Relaxed structures from a DFT study of interstitial H near the interface of pseudomorphic Al0.25Ga0.75As on GaAs(001)

They can include metastable forms and reference structures, such as a clean host or a free molecule. Learned potentials proposed many of the starting structures, and made any amorphous part.

A periodic cell (Al24As192Ga168H, charge -1), relaxed in HSE06:
385
Lattice="11.3359 11.3359 0 -11.3359 11.3359 0 0 0 34.0223" pbc="T T T"
As 1.413 1.417 0.692
As -1.418 4.254 0.693
As 4.25 4.253 0.694
As -4.255 7.086 0.695
As 1.413 7.086 0.695
As 7.082 7.086 0.694
As -7.086 9.922 0.693
As -1.42 9.921 0.697
As 4.25 9.923 0.695
As 9.919 9.922 0.692
As -4.255 12.753 0.694
As 1.415 12.756 0.697
As 7.082 12.754 0.693
As -1.417 15.591 0.694
As 4.25 15.591 0.695
As 1.414 18.422 0.693
Ga -0.002 2.836 2.111
Ga -2.836 5.67 2.112
Ga 2.832 5.669 2.112
Ga -5.671 8.504 2.112
Ga -0.002 8.503 2.114
Ga 5.667 8.504 2.112
Ga -8.504 11.338 2.111
Ga -2.837 11.338 2.114
Ga 2.833 11.338 2.114
Ga 8.5 11.338 2.111
Ga -5.67 14.171 2.113
Ga -0.002 14.173 2.114
Ga 5.666 14.172 2.112
Ga -2.835 17.006 2.113
Ga 2.832 17.007 2.112
Ga -0.002 19.84 2.111
As -1.417 1.417 3.53
As -4.253 4.253 3.531
As 1.415 4.252 3.53
As -7.086 7.086 3.531
As -1.418 7.085 3.532
As 4.251 7.085 3.53
As -9.921 9.921 3.53
As -4.254 9.921 3.532
As 1.415 9.921 3.531
As 7.084 9.921 3.53
As -7.086 12.753 3.531
As -1.418 12.754 3.531
As 4.251 12.754 3.532
As -4.253 15.589 3.531
As 1.415 15.59 3.532
As -1.417 18.422 3.531
Ga -0.001 0.001 4.948
Ga -2.834 2.834 4.947
Ga 2.833 2.835 4.947
Ga -5.669 5.669 4.948
Ga -0.001 5.668 4.948
Ga 5.667 5.669 4.948
Ga -8.503 8.503 4.948
Ga -2.835 8.503 4.947
Ga 2.834 8.502 4.947
Ga 8.502 8.503 4.947
Ga -5.669 11.337 4.95
Ga -0.001 11.337 4.949
Ga 5.668 11.337 4.948
Ga -2.835 14.171 4.948
Ga 2.833 14.172 4.947
Ga -0.001 17.005 4.95
As 1.417 1.417 6.366
As -1.417 4.25 6.365
As 4.251 4.251 6.365
As -4.251 7.085 6.366
As 1.417 7.084 6.365
As 7.085 7.085 6.365
As -7.085 9.919 6.367
As -1.418 9.919 6.365
As 4.252 9.919 6.365
As 9.919 9.919 6.366
As -4.251 12.753 6.366
As 1.417 12.754 6.365
As 7.086 12.753 6.365
As -1.417 15.587 6.366
As 4.251 15.587 6.366
As 1.417 18.422 6.367
Ga 0 2.833 7.784
Ga -2.834 5.667 7.783
Ga 2.834 5.668 7.784
Ga -5.668 8.501 7.785
Ga 0 8.501 7.782
Ga 5.668 8.502 7.784
Ga -8.502 11.336 7.785
Ga -2.833 11.335 7.785
Ga 2.835 11.336 7.782
Ga 8.503 11.336 7.784
Ga -5.668 14.17 7.784
Ga 0.001 14.169 7.785
Ga 5.669 14.17 7.783
Ga -2.834 17.004 7.784
Ga 2.835 17.004 7.785
Ga 0 19.838 7.785
As -1.416 1.416 9.202
As -4.249 4.249 9.2
As 1.418 4.25 9.201
As -7.083 7.083 9.202
As -1.416 7.083 9.199
As 4.252 7.084 9.2
As -9.918 9.918 9.202
As -4.25 9.917 9.201
As 1.419 9.917 9.197
As 7.086 9.918 9.201
As -7.084 12.752 9.201
As -1.415 12.751 9.202
As 4.253 12.752 9.199
As -4.25 15.586 9.201
As 1.418 15.586 9.201
As -1.416 18.42 9.201
Ga -2.833 2.833 10.62
Ga 2.834 2.833 10.621
Ga -5.665 5.665 10.62
Ga 0.001 5.666 10.62
Ga 5.669 5.667 10.62
Ga -8.5 8.501 10.621
Ga -2.832 8.499 10.619
Ga 2.834 8.502 10.618
Ga 8.503 8.502 10.621
Ga -11.335 11.335 10.622
Ga -5.667 11.334 10.62
Ga 0.004 11.332 10.618
Ga 5.67 11.336 10.62
Ga -2.833 14.169 10.62
Ga 2.837 14.169 10.619
Ga 0.002 17.003 10.62
As -1.415 4.249 12.036
As 4.252 4.25 12.036
As -4.247 7.08 12.036
As 1.418 7.084 12.034
As 7.086 7.084 12.036
As -7.082 9.917 12.037
As -1.412 9.914 12.034
As 4.252 9.918 12.034
As 1.422 12.748 12.034
As -9.917 12.751 12.037
As -4.249 12.751 12.035
As 7.087 12.751 12.036
As -1.415 15.585 12.036
As 4.256 15.583 12.036
As 1.419 18.418 12.037
As -1.415 21.253 12.037
Ga 0 2.831 13.458
Ga -2.831 5.663 13.459
Ga 2.834 5.668 13.454
Ga -5.664 8.497 13.454
Ga 0.001 8.495 13.459
Ga 5.668 8.502 13.454
Ga -8.499 11.334 13.458
Ga -2.827 11.333 13.45
Ga 2.841 11.336 13.458
Ga 8.505 11.336 13.458
Ga -5.668 14.168 13.456
Ga 0.003 14.164 13.45
Ga 5.673 14.167 13.459
Ga -2.832 17.004 13.456
Ga 2.839 17 13.454
Ga 0.002 19.835 13.458
As -1.415 1.415 14.874
As -4.244 4.244 14.876
As 1.418 4.252 14.868
As -7.079 7.079 14.869
As -1.411 7.074 14.878
As 4.251 7.085 14.87
As -9.916 9.916 14.871
As -4.239 9.913 14.863
As 1.417 9.919 14.867
As 7.084 9.918 14.868
As 4.262 12.747 14.878
As -7.082 12.752 14.872
As -1.416 12.752 14.869
As -4.25 15.586 14.87
As 1.423 15.575 14.863
As -1.416 18.419 14.872
Ga -2.829 2.829 16.305
Ga 2.83 2.835 16.29
Ga -0.001 5.649 16.306
Ga -5.662 5.662 16.292
Ga 5.669 5.667 16.291
Ga -8.497 8.497 16.289
Ga -2.83 8.494 16.292
Ga 2.832 8.504 16.287
Ga 8.501 8.506 16.29
Ga -11.332 11.332 16.295
Ga -5.654 11.33 16.279
Ga 0.001 11.335 16.288
Ga 5.687 11.337 16.306
Ga -2.834 14.17 16.291
Ga 2.842 14.166 16.292
Ga 0.006 16.99 16.279
As 1.411 1.429 17.701
As -1.402 4.223 17.731
As 4.251 4.252 17.704
As -4.244 7.076 17.708
As 1.416 7.087 17.701
As 7.084 7.085 17.704
As -7.06 9.911 17.689
As -1.415 9.919 17.704
As 4.249 9.92 17.701
As 9.907 9.925 17.701
As 7.113 12.738 17.731
As -4.252 12.753 17.703
As 1.417 12.751 17.704
As -1.417 15.588 17.703
As 4.26 15.58 17.708
As 1.424 18.396 17.689
Ga -2.83 5.65 19.126
Ga 2.829 5.67 19.121
Ga -5.669 8.484 19.129
Ga -0.002 8.5 19.126
Ga 5.666 8.507 19.121
Ga -8.486 11.341 19.078
Ga -2.835 11.335 19.123
Ga 2.836 11.338 19.126
Ga -5.674 14.166 19.127
Ga 0.001 14.171 19.123
Ga 5.686 14.166 19.126
Ga -2.83 17.01 19.127
Ga 2.852 17.005 19.129
Ga -0.005 19.822 19.078
Ga -0.035 2.765 19.19
Ga 8.57 11.371 19.19
As -9.889 9.889 20.424
As 1.407 4.258 20.527
As -1.417 7.082 20.542
As 4.252 7.084 20.54
As -4.255 9.921 20.537
As 1.415 9.921 20.543
As 7.078 9.929 20.527
As -7.095 12.754 20.54
As -1.418 12.754 20.542
As 4.254 12.753 20.542
As -4.254 15.59 20.539
As 1.415 15.591 20.537
As -1.418 18.431 20.54
As -4.221 4.221 20.555
As -7.076 7.077 20.557
As -1.267 1.267 20.687
Ga -2.764 2.764 21.922
Al -5.652 5.652 21.944
Ga -8.539 8.539 21.948
Ga 2.841 2.877 21.951
Al 0 5.665 21.959
Al 5.667 5.669 21.961
Ga -2.839 8.502 21.956
Ga 2.835 8.501 21.96
Ga 8.459 8.494 21.951
Al -5.671 11.338 21.954
Al -0.002 11.338 21.958
Al 5.671 11.336 21.959
Ga -2.838 14.174 21.962
Ga 2.834 14.175 21.956
Al -0.002 17.008 21.954
Al -11.015 11.015 22.277
H -10.038 10.038 23.256
As 1.435 1.534 23.401
As -1.432 4.26 23.366
As 4.264 4.265 23.381
As -4.262 7.088 23.371
As 1.413 7.084 23.375
As 7.071 7.071 23.381
As -7.087 9.933 23.362
As -1.418 9.923 23.373
As 4.252 9.923 23.375
As 9.801 9.902 23.401
As -4.259 12.756 23.373
As 1.413 12.755 23.373
As 7.075 12.769 23.367
As -1.42 15.595 23.373
As 4.248 15.598 23.37
As 1.403 18.423 23.362
Ga -8.551 11.345 24.746
Ga -0.009 19.887 24.745
Ga -0.012 2.884 24.807
Ga -2.844 5.674 24.784
Ga 2.832 5.67 24.797
Ga -5.68 8.517 24.779
Ga -0.003 8.504 24.793
Ga 5.666 8.504 24.797
Ga -2.841 11.34 24.791
Ga 2.832 11.339 24.793
Ga 8.452 11.348 24.808
Ga -5.677 14.165 24.807
Ga -0.004 14.177 24.791
Ga 5.662 14.18 24.784
Ga -2.829 17.013 24.807
Ga 2.819 17.016 24.779
As -1.421 1.421 26.204
As -4.26 4.26 26.212
As 1.415 4.274 26.237
As -7.094 7.094 26.205
As -1.42 7.085 26.212
As 4.25 7.086 26.219
As -9.934 9.934 26.212
As -4.26 9.925 26.212
As 1.411 9.925 26.214
As 7.062 9.921 26.237
As -7.091 12.737 26.21
As -1.419 12.755 26.212
As 4.251 12.756 26.213
As -4.255 15.591 26.215
As 1.41 15.596 26.212
As -1.401 18.427 26.209
Al -0.006 0.006 27.624
Ga -2.836 2.836 27.619
Al -5.678 5.679 27.619
Al -0.003 5.683 27.639
Al 5.667 5.669 27.631
Ga -8.517 8.517 27.617
Ga -2.839 8.507 27.622
Ga 2.83 8.506 27.63
Al -5.672 11.348 27.627
Al -0.005 11.341 27.627
Al 5.653 11.34 27.639
Ga -8.493 14.166 27.621
Ga -2.838 14.174 27.629
Ga 2.829 14.176 27.622
Al -0.012 17.008 27.627
Ga -2.83 19.829 27.621
As 1.411 1.423 29.042
As -1.422 4.258 29.045
As 4.25 4.256 29.047
As -4.259 7.088 29.041
As 7.08 7.086 29.047
As -7.087 9.925 29.041
As -1.419 9.925 29.045
As 9.913 9.925 29.042
As -4.253 12.753 29.05
As 1.411 12.755 29.045
As 7.078 12.758 29.045
As -1.417 15.589 29.049
As 4.248 15.595 29.041
As 1.411 18.423 29.041
As 1.411 7.094 29.055
As 4.242 9.925 29.055
Ga -0.003 2.839 30.46
Ga -2.841 5.672 30.46
Ga 2.832 5.671 30.464
Ga -5.674 8.508 30.459
Ga -0.005 8.511 30.468
Ga 5.665 8.504 30.464
Ga -8.507 11.34 30.456
Ga -2.836 11.34 30.465
Ga 2.825 11.341 30.468
Ga 8.497 11.339 30.46
Ga -5.67 14.174 30.463
Ga -0.004 14.172 30.465
Ga 5.663 14.177 30.46
Ga -2.838 17.006 30.463
Ga 2.828 17.01 30.459
Ga -0.004 19.843 30.456
As -1.418 1.418 31.882
As -4.258 4.258 31.885
As 1.411 4.257 31.885
As -7.086 7.086 31.883
As -1.42 7.086 31.885
As 4.25 7.086 31.888
As -9.925 9.925 31.881
As -4.257 9.924 31.884
As 1.409 9.927 31.892
As 7.079 9.925 31.885
As -7.086 12.753 31.883
As -1.416 12.752 31.889
As 4.25 12.756 31.885
As -4.256 15.592 31.887
As 1.412 15.593 31.884
As -1.417 18.422 31.883
Al -0.003 0.003 33.296
Ga -2.837 2.837 33.295
Ga 2.831 2.836 33.295
Al -5.672 5.672 33.299
Al -0.004 5.672 33.299
Al 5.666 5.67 33.301
Ga -8.506 8.506 33.294
Ga -2.838 8.505 33.298
Ga 2.831 8.505 33.299
Ga 8.5 8.505 33.295
Al -5.672 11.339 33.298
Al -0.004 11.34 33.307
Al 5.664 11.34 33.299
Ga -2.837 14.173 33.299
Ga 2.831 14.174 33.298
Al -0.003 17.008 33.298
